Relaxed point defects in MgB7 (Imma)

Each is one defect in a periodic cell, named by the atoms that it adds and removes. Nearby atoms may have rearranged, and its site needn't be the most stable one. Unless it was free, the lattice is the bulk crystal's, which may come from another functional.

B in place of one Mg atom (B113Mg15, charge -2, atomic moments summing to 0.5 μB), loosely relaxed in r2SCAN:
128
Lattice="-5.9572 0 -8.1004 -5.9572 0 8.1004 0 10.4365 0" pbc="T T T"
B -5.95 6.922 -7.856
B -5.947 8.732 -7.855
B -5.89 1.135 -6.841
B -5.89 4.072 -6.844
B -6.858 5.767 -6.781
B -5.036 5.761 -6.785
B -6.856 9.884 -6.78
B -5.035 9.891 -6.784
B -5.513 2.607 -5.994
Mg -5.792 7.831 -5.138
B -5.932 1.706 -4.614
B -5.935 3.508 -4.609
B -7.459 0.848 -4.381
B -4.447 0.869 -4.361
B -4.451 4.346 -4.362
B -7.454 4.372 -4.379
B -8.953 1.734 -3.839
B -2.968 1.738 -3.83
B -8.951 3.486 -3.836
B -2.969 3.477 -3.829
B -7.455 6.018 -3.694
B -4.45 6.008 -3.681
B -7.458 9.636 -3.692
B -4.448 9.641 -3.678
B -5.957 6.681 -3.113
B -5.959 8.972 -3.109
B -9.872 0.634 -2.757
B -9.87 4.585 -2.757
B -2.044 4.579 -2.75
B -3.883 0.646 -2.704
B -2.042 0.636 -2.749
B -8.025 0.658 -2.718
B -8.021 4.559 -2.719
B -3.886 4.567 -2.707
B -8.934 6.091 -2.642
B -2.972 6.094 -2.632
B -8.935 9.564 -2.644
B -2.969 9.554 -2.633
Mg -5.788 2.602 -2.519
Mg -10.422 7.826 -2.021
Mg -7.443 7.827 -2.025
Mg -4.465 7.826 -2.025
Mg -1.49 7.826 -2.023
B -5.961 6.079 -1.417
B -5.96 9.573 -1.418
B -5.012 0.638 -1.299
B -6.903 0.653 -1.306
B -6.903 4.561 -1.307
B -5.011 4.577 -1.301
Mg -8.991 2.61 -1.059
Mg -2.702 2.609 -1.129
B -8.933 6.685 -0.941
B -2.977 6.693 -0.925
B -8.934 8.965 -0.936
B -2.975 8.959 -0.918
B -10.444 6.005 -0.372
B -7.433 6.024 -0.357
B -4.49 6.039 -0.352
B -1.458 6.01 -0.358
B -10.439 9.647 -0.368
B -7.433 9.629 -0.355
B -4.49 9.615 -0.35
B -1.459 9.643 -0.354
B -5.954 1.724 -0.197
B -5.952 3.489 -0.196
B -5.968 6.951 0.212
B -5.968 8.701 0.213
B -10.417 0.882 0.29
B -1.446 0.875 0.312
B -10.422 4.332 0.286
B -1.444 4.339 0.312
B -7.45 0.84 0.371
B -4.484 0.81 0.369
B -7.447 4.373 0.373
B -4.484 4.405 0.368
B -2.984 1.51 0.91
B -2.983 3.706 0.912
B -8.977 1.582 0.956
B -8.98 3.634 0.954
Mg -9.033 7.816 1.09
Mg -2.822 7.819 1.115
B -6.903 5.866 1.321
B -5.033 5.879 1.324
B -6.905 9.787 1.321
B -5.032 9.774 1.324
B -5.967 0.864 1.426
B -5.966 4.35 1.423
Mg -4.495 2.609 2.004
Mg -7.49 2.608 2.071
Mg -1.618 2.608 2.18
B -8.988 0.922 2.61
B -2.982 0.863 2.618
B -8.99 4.291 2.607
B -2.979 4.356 2.615
B -9.899 5.81 2.721
B -2.013 5.837 2.715
B -8.041 5.855 2.714
B -3.893 5.881 2.709
B -9.899 9.84 2.724
B -8.039 9.794 2.717
B -3.894 9.773 2.71
B -2.012 9.819 2.717
Mg -6.023 7.832 2.899
B -5.963 1.467 3.111
B -5.961 3.749 3.113
B -7.485 0.806 3.673
B -4.449 0.806 3.674
B -7.484 4.408 3.673
B -4.449 4.413 3.674
B -8.965 6.945 3.818
B -2.948 6.952 3.813
B -8.965 8.705 3.82
B -2.948 8.702 3.814
B -7.475 6.047 4.386
B -4.44 6.054 4.383
B -7.476 9.603 4.39
B -4.44 9.6 4.385
B -5.957 6.729 4.953
B -5.955 8.925 4.957
Mg -5.943 2.606 5.141
B -6.883 0.635 6.712
B -5.011 0.625 6.71
B -6.886 4.582 6.712
B -5.012 4.594 6.708
B -5.958 6.107 6.663
B -5.954 9.55 6.662
B -5.946 1.753 7.68
B -5.949 3.464 7.677

One interstitial B atom (B225Mg32, charge +3), relaxed in r2SCAN:
257
Lattice="0 -10.4365 8.1004 0 10.4365 8.1004 -11.9144 0 8.1004" pbc="T T T"
B -0.872 -0.693 1.361
B -2.039 -0.686 2.725
B 0 1.479 3.114
B -4.453 0.809 3.678
B -1.505 0.808 3.678
B -2.979 -1.745 3.844
B -2.978 1.734 4.24
B -4.452 -0.823 4.409
B -1.505 -0.823 4.409
B -0.001 -3.747 4.996
B -0.002 -1.476 4.987
B -3.906 0.663 5.364
B -2.051 0.663 5.364
B -2.048 4.558 5.379
B -2.978 -4.348 5.475
B -2.979 -0.866 5.468
Mg -4.471 -2.606 6.084
Mg -1.486 -2.606 6.085
B -5.958 -0.862 6.674
B 0 -0.863 6.674
B -0.922 -5.881 6.772
B -6.882 0.665 6.778
B -5.028 0.664 6.775
B -0.93 0.664 6.775
B -0.928 4.561 6.777
Mg -2.979 2.576 7.019
B -2.978 -3.748 7.164
B -2.979 -1.467 7.156
B -4.486 -4.403 7.738
B -1.471 -4.404 7.738
B -10.436 -0.823 7.738
B -7.428 -0.814 7.739
B -4.485 -0.813 7.738
B -1.471 -0.814 7.738
B -1.45 6.037 7.746
B -5.954 1.738 7.899
B -0.003 1.737 7.899
B -5.954 3.487 7.898
B -0.002 3.486 7.898
B -5.955 -3.486 8.302
B -0.003 -3.487 8.303
B -5.955 -1.737 8.302
B -0.003 -1.738 8.301
B -1.402 -9.633 8.458
B -4.508 -6.036 8.455
B -1.449 -6.037 8.455
B -10.436 0.821 8.463
B -7.428 0.815 8.462
B -4.486 0.813 8.463
B -1.472 0.813 8.463
B -4.486 4.404 8.463
B -1.471 4.404 8.463
B -2.979 -6.627 9.031
B -8.936 1.481 9.035
B -2.978 1.467 9.045
B -8.934 3.741 9.037
B -2.979 3.748 9.037
Mg -8.876 -2.624 9.191
Mg -2.979 -2.575 9.182
Mg -2.976 7.55 9.315
B -6.884 -4.557 9.422
B -5.03 -4.561 9.424
B -0.928 -4.562 9.424
B -10.963 -0.671 9.427
B -6.882 -0.664 9.423
B -5.028 -0.664 9.426
B -0.929 -0.665 9.426
B -6.887 5.886 9.423
B -5.035 5.881 9.429
B -0.922 5.88 9.429
B -5.965 -6.086 9.53
B -5.957 0.863 9.527
B 0.001 0.862 9.527
B -5.959 4.357 9.526
B 0.001 4.357 9.526
B -11.896 0.859 9.552
Mg -10.407 2.616 10.15
Mg -7.443 2.608 10.122
Mg -4.471 2.606 10.116
Mg -1.486 2.606 10.117
Mg -4.469 -7.809 10.155
Mg -1.489 -7.81 10.154
B -2.978 -9.61 10.73
B -8.933 0.86 10.723
B -2.978 0.866 10.733
B -2.979 4.347 10.726
B -8.931 4.358 10.723
B -2.979 -6.085 10.751
B -9.864 -4.551 10.829
B -8.01 -4.554 10.828
B -3.909 -4.558 10.822
B -2.048 -4.559 10.822
B -9.854 -0.668 10.83
B -8.004 -0.666 10.829
B -3.906 -0.663 10.837
B -2.051 -0.663 10.837
B -8.008 5.885 10.829
B -3.911 5.868 10.842
B -2.046 5.867 10.842
B -3.918 9.751 10.826
Mg -5.994 -2.598 11.046
Mg -11.816 -2.656 11.086
Mg -6.051 7.78 11.086
B -5.957 -8.957 11.214
B -5.96 -6.692 11.223
B -5.955 1.476 11.215
B -0.001 1.476 11.214
B -11.912 3.744 11.223
B -5.956 3.747 11.204
B -0.001 3.747 11.205
B -10.407 -6.031 11.786
B -7.468 -6.031 11.789
B -4.454 -6.032 11.796
B -1.503 -6.033 11.796
B -10.406 0.809 11.786
B -7.464 0.816 11.788
B -4.452 0.823 11.792
B -1.506 0.823 11.792
B -10.403 4.406 11.789
B -7.464 4.405 11.785
B -4.452 4.4 11.787
B -1.505 4.4 11.787
B -2.978 -3.482 11.944
B -8.935 -3.483 11.953
B -8.933 -1.736 11.954
B -2.979 -1.734 11.961
B -8.936 6.954 11.953
B -2.979 6.95 11.953
B -8.935 -6.954 12.349
B -8.938 1.736 12.347
B -8.936 3.483 12.348
B -2.978 3.486 12.349
B -2.978 -6.955 12.358
B -2.978 1.745 12.358
B -10.408 -4.405 12.516
B -7.468 -4.406 12.512
B -4.454 -4.404 12.506
B -1.503 -4.405 12.505
B -10.407 -0.816 12.513
B -7.465 -0.809 12.515
B -4.452 -0.808 12.523
B -1.504 -0.809 12.523
B -10.404 6.031 12.512
B -7.464 6.031 12.516
B -4.452 6.036 12.515
B -1.505 6.036 12.515
B -5.96 -3.744 13.078
B -5.958 -1.479 13.087
B 0 -1.479 13.087
B -5.956 6.69 13.097
B -5.956 8.96 13.087
Mg -6.052 2.656 13.215
Mg -5.994 -7.839 13.256
Mg -11.878 2.598 13.256
B -8.004 -9.771 13.472
B -9.864 -5.885 13.472
B -8.01 -5.883 13.473
B -3.909 -5.878 13.48
B -9.868 0.665 13.472
B -8.017 0.668 13.471
B -3.918 0.685 13.476
B -2.039 0.685 13.476
B -9.861 4.554 13.473
B -8.007 4.551 13.472
B -3.911 4.568 13.46
B -2.046 4.568 13.46
B -8.94 -4.359 13.579
B -2.978 -4.352 13.551
B -8.939 -0.86 13.579
B -2.979 -0.827 13.572
B -8.93 6.078 13.578
B -8.934 9.576 13.578
Mg -4.469 -2.627 14.146
Mg -1.488 -2.628 14.145
Mg -10.429 -2.608 14.179
Mg -7.464 -2.616 14.152
Mg -10.407 7.821 14.152
Mg -7.443 7.829 14.179
B -5.976 -0.859 14.749
B -11.912 -4.357 14.775
B -5.964 -4.349 14.771
B -5.085 0.693 14.84
B -0.873 0.692 14.84
B -11.906 6.087 14.771
B -5.958 6.08 14.775
B -10.985 -5.886 14.878
B -6.884 -5.879 14.879
B -5.029 -5.874 14.878
B -10.99 0.664 14.878
B -6.908 0.671 14.874
B -10.988 4.557 14.879
B -6.886 4.551 14.877
B -5.035 4.556 14.873
Mg -2.977 2.882 14.988
Mg -8.875 -7.814 15.11
Mg -8.995 2.623 15.11
B -2.978 -3.804 15.271
B -8.938 -3.741 15.264
B -8.936 -1.481 15.266
B -2.978 -1.434 15.291
B -8.933 6.693 15.264
B -8.936 8.957 15.266
B -10.445 -4.407 15.839
B -7.433 -4.399 15.837
B -4.508 -4.399 15.847
B -10.443 -0.815 15.839
B -7.435 -0.821 15.838
B -4.556 -0.803 15.843
B -1.401 -0.803 15.843
B -10.439 6.037 15.837
B -7.428 6.03 15.838
B -11.891 -8.688 15.986
B -11.907 -6.955 16
B -5.98 1.749 15.986
B -5.964 3.481 16
B -2.979 -0.005 16.207
B -5.965 -3.481 16.402
B -5.98 -1.748 16.416
B -11.908 6.955 16.402
B -11.892 8.688 16.416
B -10.438 -6.037 16.565
B -7.427 -6.029 16.563
B -10.444 0.814 16.562
B -7.435 0.823 16.563
B -4.556 0.803 16.558
B -10.444 4.407 16.563
B -7.433 4.4 16.564
B -2.979 1.431 17.111
B -8.935 1.48 17.135
B -8.939 3.744 17.137
Mg -8.995 -2.624 17.291
B -10.987 -4.558 17.523
B -10.99 -0.665 17.523
B -6.909 -0.669 17.527
B -10.985 5.885 17.524
B -11.907 -6.087 17.631
B -5.085 -0.692 17.561
B -5.975 0.859 17.653
Mg -10.429 2.608 18.222
Mg -7.465 2.616 18.249
B -8.938 0.86 18.823
B -8.941 4.359 18.823
B -9.861 -4.554 18.928
B -9.867 -0.666 18.93
B -8.017 -0.668 18.93
Mg -11.878 -2.598 19.146
B -10.408 0.817 19.888
B -7.466 0.809 19.886
B -8.939 -1.736 20.054
B -8.933 1.736 20.448
B -10.406 -0.808 20.615
B -7.464 -0.817 20.614
B -11.911 -3.745 21.179
Mg -11.818 2.656 21.315
B -9.854 0.668 21.571
B -11.896 -0.859 22.849
B -10.963 0.67 22.975

One Mg vacancy (B224Mg31, charge -2), relaxed in r2SCAN:
255
Lattice="0 -10.4365 8.1004 0 10.4365 8.1004 -11.9144 0 8.1004" pbc="T T T"
B -0.924 -0.653 1.318
B 0.001 0.879 1.428
B -2.047 -0.659 2.729
Mg 0 -2.566 2.953
B 0 1.506 3.135
B 0 3.712 3.136
B -4.443 0.811 3.688
B -1.488 0.826 3.694
B -2.979 -1.739 3.847
B -2.966 1.732 4.26
B -4.449 -0.821 4.406
B -1.506 -0.811 4.414
B 0 -3.735 4.978
B 0 -1.485 4.989
B -3.907 0.654 5.373
B -2.046 0.652 5.376
B -2.046 4.566 5.376
B -2.979 -4.357 5.474
B -2.981 -0.867 5.473
Mg -4.468 -2.609 6.073
Mg -1.492 -2.611 6.071
B 0.001 -4.356 6.669
B -5.96 -0.864 6.674
B 0 -0.874 6.678
B 0 6.091 6.677
B -0.928 -5.883 6.773
B -0.924 0.642 6.772
B -6.886 0.662 6.775
B -5.031 0.659 6.773
B -0.925 4.576 6.773
Mg -2.496 2.609 6.954
B -2.979 -3.743 7.163
B -2.979 -1.485 7.168
B -4.487 -4.403 7.739
B -1.47 -4.407 7.735
B -10.444 -0.811 7.735
B -7.428 -0.815 7.738
B -4.487 -0.816 7.737
B -1.467 -0.823 7.743
B -4.487 6.034 7.738
B -1.468 6.042 7.743
B 0 -8.7 7.889
B 0 -6.956 7.889
B -5.952 1.734 7.895
B 0.001 1.724 7.886
B -5.951 3.484 7.895
B 0 3.493 7.886
B -5.958 -3.482 8.301
B 0 -3.49 8.299
B -5.957 -1.735 8.301
B 0 -1.747 8.309
B 0 6.965 8.309
B 0 8.709 8.299
B -1.467 -9.614 8.458
B -4.486 -6.038 8.46
B -1.467 -6.04 8.458
B -10.448 0.822 8.458
B -7.428 0.82 8.46
B -4.484 0.817 8.454
B -1.467 0.797 8.466
B -4.483 4.401 8.454
B -1.467 4.421 8.466
B -2.974 -8.952 9.036
B -2.974 -6.703 9.036
B -8.94 1.485 9.036
B -2.977 1.483 9.017
B -8.941 3.734 9.036
B -2.978 3.734 9.018
Mg -8.956 -2.591 9.197
Mg -2.959 -2.627 9.198
Mg -2.958 7.847 9.197
B -6.884 -4.557 9.42
B -5.029 -4.554 9.421
B -0.924 -4.565 9.418
B -10.99 -0.653 9.418
B -6.886 -0.664 9.421
B -5.03 -0.661 9.421
B -0.924 -0.676 9.431
B -6.886 5.882 9.421
B -5.03 5.879 9.421
B -0.924 5.894 9.431
B -5.955 -6.082 9.524
B -0.001 -6.098 9.528
B -5.959 0.864 9.524
B 0.001 0.858 9.525
B -5.96 4.354 9.524
B -0.001 4.36 9.525
Mg -4.46 -7.827 10.132
Mg -7.454 2.609 10.133
Mg -4.472 2.609 10.105
Mg -1.492 2.609 10.124
Mg -1.481 -7.827 10.16
Mg -10.433 2.609 10.162
B -2.973 -9.576 10.728
B -2.974 -6.078 10.727
B -8.94 0.86 10.727
B -2.977 0.867 10.719
B -8.941 4.358 10.728
B -2.978 4.352 10.72
B -9.861 -4.554 10.828
B -8.008 -4.558 10.825
B -3.904 -4.551 10.825
B -2.048 -4.559 10.829
B -9.867 -0.659 10.829
B -8.01 -0.667 10.825
B -3.906 -0.66 10.825
B -2.053 -0.664 10.828
B -8.01 5.886 10.825
B -3.906 5.878 10.825
B -2.053 5.883 10.828
B -3.904 9.769 10.825
Mg -5.957 -2.609 11.05
Mg -5.958 7.827 11.049
Mg -0.001 -2.652 11.053
B -5.957 -8.956 11.216
B -5.958 -6.699 11.216
B -5.956 1.481 11.216
B 0 1.479 11.214
B -5.957 3.738 11.216
B 0 3.739 11.215
B -10.404 -6.034 11.787
B -7.464 -6.039 11.788
B -4.443 -6.028 11.788
B -1.487 -6.044 11.794
B -10.427 0.827 11.794
B -7.472 0.811 11.788
B -4.45 0.822 11.788
B -1.51 0.816 11.787
B -10.427 4.393 11.795
B -7.471 4.408 11.788
B -4.45 4.397 11.788
B -1.51 4.402 11.786
B -8.935 -3.486 11.947
B -2.979 -3.48 11.947
B -8.936 -1.739 11.947
B -2.979 -1.733 11.947
B -8.936 6.957 11.947
B -2.979 6.951 11.948
B -8.934 -6.954 12.349
B -2.981 1.736 12.349
B -2.981 3.483 12.349
B -2.966 -6.95 12.359
B -8.949 1.732 12.359
B -8.948 3.487 12.36
B -10.406 -4.403 12.51
B -7.466 -4.406 12.509
B -4.449 -4.397 12.507
B -1.506 -4.407 12.514
B -10.408 -0.81 12.514
B -7.465 -0.821 12.507
B -4.448 -0.812 12.509
B -1.508 -0.815 12.51
B -10.409 6.03 12.514
B -7.465 6.04 12.507
B -4.449 6.031 12.509
B -1.508 6.033 12.51
B -5.958 -3.74 13.083
B 0 -3.732 13.089
B -5.957 -1.478 13.083
B 0 -1.483 13.078
B -5.956 6.697 13.083
B -5.959 8.958 13.083
Mg -5.734 -7.826 13.265
Mg -6.18 2.61 13.265
Mg 0.001 2.609 13.253
B -8.006 -9.771 13.471
B -9.861 -5.882 13.47
B -8.006 -5.883 13.472
B -3.906 -5.872 13.474
B -9.868 0.653 13.476
B -8.008 0.654 13.473
B -3.908 0.665 13.472
B -2.053 0.664 13.47
B -9.868 4.566 13.477
B -8.008 4.565 13.474
B -3.908 4.553 13.472
B -2.053 4.554 13.47
B -8.934 -4.357 13.574
B -2.98 -4.351 13.573
B -8.934 -0.867 13.573
B -2.98 -0.861 13.574
B -8.933 6.086 13.573
B -8.935 9.576 13.574
Mg -10.422 -2.611 14.17
Mg -7.446 -2.609 14.174
Mg -4.468 -2.609 14.173
Mg -1.492 -2.607 14.171
Mg -10.422 7.83 14.17
Mg -7.447 7.827 14.174
B -5.959 -4.354 14.775
B -5.956 -0.864 14.775
B 0 -0.863 14.769
B -5.954 6.082 14.775
B -10.986 -5.884 14.873
B -6.886 -5.881 14.875
B -5.031 -5.877 14.874
B -10.989 0.641 14.873
B -6.884 0.659 14.874
B -5.029 0.662 14.875
B -0.928 0.665 14.873
B -10.99 4.576 14.873
B -6.883 4.56 14.874
B -5.028 4.556 14.875
Mg -8.902 -7.828 15.098
Mg -9.418 2.609 15.055
Mg -3.012 2.609 15.097
B -8.935 -3.743 15.264
B -2.978 -3.734 15.268
B -8.936 -1.485 15.267
B -2.98 -1.476 15.264
B -8.936 6.703 15.269
B -8.935 8.96 15.263
B -10.444 -4.408 15.836
B -7.428 -4.403 15.839
B -10.446 -0.824 15.844
B -7.428 -0.816 15.838
B -4.486 -0.815 15.839
B -1.47 -0.811 15.836
B -10.447 6.041 15.844
B -7.428 6.034 15.838
B -5.963 1.734 15.996
B -5.962 3.484 15.995
B -5.957 -3.482 16.402
B -5.958 -1.735 16.401
B -10.448 -6.041 16.559
B -7.427 -6.038 16.56
B -10.447 0.797 16.566
B -7.431 0.817 16.554
B -4.487 0.82 16.56
B -10.447 4.42 16.566
B -7.43 4.401 16.554
B -8.936 1.484 17.118
B -8.937 3.735 17.118
Mg -8.958 -2.628 17.298
B -10.991 -4.565 17.518
B -10.99 -0.676 17.532
B -6.884 -0.661 17.521
B -5.028 -0.664 17.521
B -10.991 5.894 17.532
B -5.955 0.864 17.624
Mg -10.423 2.609 18.223
Mg -7.443 2.609 18.206
B -8.936 0.867 18.82
B -8.937 4.351 18.82
B -9.867 -4.559 18.93
B -9.862 -0.664 18.928
B -8.008 -0.66 18.926
B -10.404 0.817 19.887
B -7.465 0.821 19.888
B -8.936 -1.733 20.048
B -8.933 1.737 20.449
B -10.406 -0.814 20.61
B -7.466 -0.813 20.609
B -9.861 0.665 21.57
B -10.986 0.665 22.973
